Relaxed surfaces of Nb4FeP (P4/mcc)

Miller indices refer to the conventional cell with roughly a = 6.1 Å, c = 5.0 Å. A slab's termination, or an adsorbate's site, needn't be the most stable one. Unless it was free, the lattice is the bulk crystal's, which may come from another functional.

A (100) slab (8 Fe, 32 Nb and 8 P atoms), relaxed in PBEsol:
48
Lattice="5.0417 0 0 0 12.0852 0 0 0 26.8652" pbc="T T F"
P 1.26 3.021 7.652
P 3.781 9.064 7.652
Nb 2.463 0.986 8.516
Nb 0.058 5.056 8.516
Nb 2.579 7.029 8.516
Nb 4.984 11.099 8.516
Nb 4.898 2.081 9.502
Nb 2.664 3.961 9.502
Nb 0.143 8.124 9.502
Nb 2.377 10.004 9.502
Fe 1.231 0.115 10.304
Fe 1.289 5.928 10.304
Fe 3.81 6.157 10.304
Fe 3.752 11.971 10.304
Nb 2.475 2.024 11.381
Nb 0.046 4.019 11.381
Nb 2.567 8.066 11.381
Nb 4.996 10.061 11.381
Nb 4.994 0.956 12.417
Nb 2.568 5.086 12.417
Nb 0.048 6.999 12.417
Nb 2.473 11.129 12.417
P 1.26 3.021 13.442
P 3.781 3.021 13.423
P 1.26 9.064 13.423
P 3.781 9.064 13.442
Nb 2.473 0.956 14.449
Nb 0.048 5.086 14.449
Nb 2.568 6.999 14.449
Nb 4.994 11.129 14.449
Nb 4.996 2.024 15.484
Nb 2.567 4.019 15.484
Nb 0.046 8.066 15.484
Nb 2.475 10.061 15.484
Fe 3.752 0.115 16.561
Fe 3.81 5.928 16.561
Fe 1.289 6.157 16.561
Fe 1.231 11.971 16.561
Nb 2.377 2.081 17.363
Nb 0.143 3.961 17.363
Nb 2.664 8.124 17.363
Nb 4.898 10.004 17.363
Nb 4.984 0.986 18.349
Nb 2.579 5.056 18.349
Nb 0.058 7.029 18.349
Nb 2.463 11.099 18.349
P 3.781 3.021 19.213
P 1.26 9.064 19.213

A (100) slab (4 Fe, 16 Nb and 4 P atoms), relaxed in PBEsol with the first 8 atoms held:
24
Lattice="5.0417 0 0 0 6.0426 0 0 0 25.8577" pbc="T T F"
Nb 2.521 2.014 11.369
Nb 0 4.029 11.369
Nb 0 0.957 12.425
Nb 2.521 5.085 12.425
P 1.26 3.021 13.433
P 3.781 3.021 13.433
Nb 2.521 0.957 14.44
Nb 0 5.085 14.44
P 1.26 3.021 7.491
P 3.781 3.021 7.491
Nb 2.521 1.035 8.475
Nb 0 5.007 8.475
Nb 0 2.027 9.495
Nb 2.521 4.015 9.495
Fe 1.26 0 10.34
Fe 3.781 0 10.34
Nb 0 2.059 15.467
Nb 2.521 3.984 15.467
Fe 1.26 0 16.568
Fe 3.781 0 16.568
Nb 2.521 2.129 17.375
Nb 0 3.914 17.375
Nb 0 1.042 18.241
Nb 2.521 5 18.241

A (101) slab (6 Fe, 24 Nb and 6 P atoms), relaxed in PBEsol:
36
Lattice="6.0426 0 0 0 7.8697 0 0 0 25.1669" pbc="T T F"
Nb 4.043 0.925 7.628
Nb 1.027 4.545 7.622
P 3.009 6.212 7.554
Fe 5.926 2.334 7.712
Nb 1.042 0.086 8.187
Nb 4.061 3.946 8.158
Nb 5.08 6.499 9.253
Nb 2.058 2.446 9.363
Fe 6.019 4.082 9.607
P 3.041 0.081 9.764
Nb 5.096 1.692 10.032
Nb 2.029 5.609 9.989
Nb 4.008 4.137 11.249
Nb 0.973 0.135 11.33
P 3.033 1.722 11.639
Fe 6.005 5.654 11.573
Nb 0.951 3.309 11.933
Nb 4.058 7.198 11.983
Nb 5.092 1.741 13.234
Nb 1.985 5.721 13.184
P 3.01 3.328 13.528
Fe 0.038 7.266 13.594
Nb 5.069 4.915 13.837
Nb 2.034 0.914 13.918
Nb 0.947 3.358 15.135
Nb 4.014 7.311 15.177
P 3.002 4.969 15.403
Fe 0.023 0.968 15.56
Nb 3.985 2.604 15.804
Nb 0.963 6.421 15.913
Nb 1.981 1.104 17.009
Nb 5 4.964 16.98
Nb 5.016 0.505 17.544
Fe 0.116 2.716 17.455
Nb 1.999 4.125 17.539
P 3.033 6.708 17.613

A (001) slab (6 Fe, 24 Nb and 6 P atoms), relaxed in PBEsol with the first 12 atoms held:
36
Lattice="6.0426 0 0 0 6.0426 0 0 0 28.6447" pbc="T T F"
Nb 4.029 0.957 12.432
Nb 0.957 2.014 12.432
Nb 5.085 4.029 12.432
Nb 2.014 5.085 12.432
Fe 0 0 13.692
P 3.021 3.021 13.692
Nb 2.014 0.957 14.953
Nb 5.085 2.014 14.953
Nb 0.957 4.029 14.953
Nb 4.029 5.085 14.953
Fe 0 0 16.213
P 3.021 3.021 16.213
Nb 4.029 0.9 7.572
Nb 0.9 2.013 7.572
Nb 5.142 4.029 7.572
Nb 2.013 5.142 7.572
Fe 0 0 8.535
P 3.021 3.021 8.45
Nb 2.032 1.017 9.943
Nb 5.026 2.032 9.943
Nb 1.017 4.011 9.943
Nb 4.011 5.026 9.943
Fe 0 0 11.133
P 3.021 3.021 11.196
Nb 4.021 0.974 17.479
Nb 0.974 2.022 17.479
Nb 5.068 4.021 17.479
Nb 2.022 5.068 17.479
Fe 0 0 18.681
P 3.021 3.021 18.765
Nb 1.934 0.96 19.999
Nb 5.082 1.934 19.999
Nb 0.96 4.109 19.999
Nb 4.109 5.082 19.999
P 3.021 3.021 21.099
Fe 0 0 21.187

A (211) slab (10 Fe, 40 Nb and 10 P atoms), relaxed in PBEsol:
60
Lattice="7.8697 0 0 1.4097 9.8212 0 0 0 25.4979" pbc="T T F"
P 7.88 5.571 7.391
Fe 7.164 0.745 7.484
Nb 3.146 2.603 7.752
Nb 3.742 7.618 7.797
Nb 7.845 3.105 8.06
Nb 5.397 4.789 8.056
Nb 8.514 8.22 8.062
Nb 5.986 9.758 8.058
Fe 5.404 2.277 8.372
P 6.195 7.195 8.445
Nb 1.582 0.405 8.479
Nb 2.296 5.469 8.487
Fe 3.829 3.804 9.646
Nb 6.989 0.804 9.896
P 4.566 8.686 9.888
Nb 7.659 5.698 10.009
Nb 1.454 2.985 10.341
Nb 2.135 7.855 10.335
Nb 3.917 1.296 10.407
Nb 4.65 6.194 10.412
Nb 6.155 3.448 10.702
Nb 6.934 8.376 10.789
Fe 2.215 5.339 10.894
P 1.511 0.446 11.011
Fe 8.492 6.868 12.15
P 7.766 1.962 12.17
Nb 3.746 3.818 12.304
Nb 4.5 8.746 12.438
Nb 5.401 1.05 12.737
Nb 6.121 6.016 12.72
Nb 0.649 4.387 12.761
Nb 1.338 9.243 12.778
Nb 2.959 6.512 13.06
Nb 2.304 1.62 13.194
P 6.153 3.476 13.328
Fe 6.837 8.391 13.348
P 4.538 4.992 14.486
Fe 3.835 0.099 14.604
Nb 8.395 6.883 14.709
Nb 7.764 1.99 14.796
Nb 2.132 4.142 15.091
Nb 2.809 9.065 15.085
Nb 4.595 2.452 15.157
Nb 5.324 7.404 15.163
Nb 7.669 9.561 15.489
Nb 6.93 4.634 15.602
P 2.893 6.573 15.61
Fe 2.22 1.634 15.851
Nb 4.467 5.032 17.019
Nb 5.163 9.789 17.011
Fe 0.645 3.161 17.126
P 1.264 8.064 17.053
Nb 0.653 0.648 17.442
Nb 6.074 2.332 17.438
Nb 1.473 5.501 17.44
Nb 6.815 7.039 17.436
Nb 2.904 2.835 17.746
Nb 3.717 7.641 17.701
Fe 6.755 4.693 18.014
P 7.449 9.687 18.107
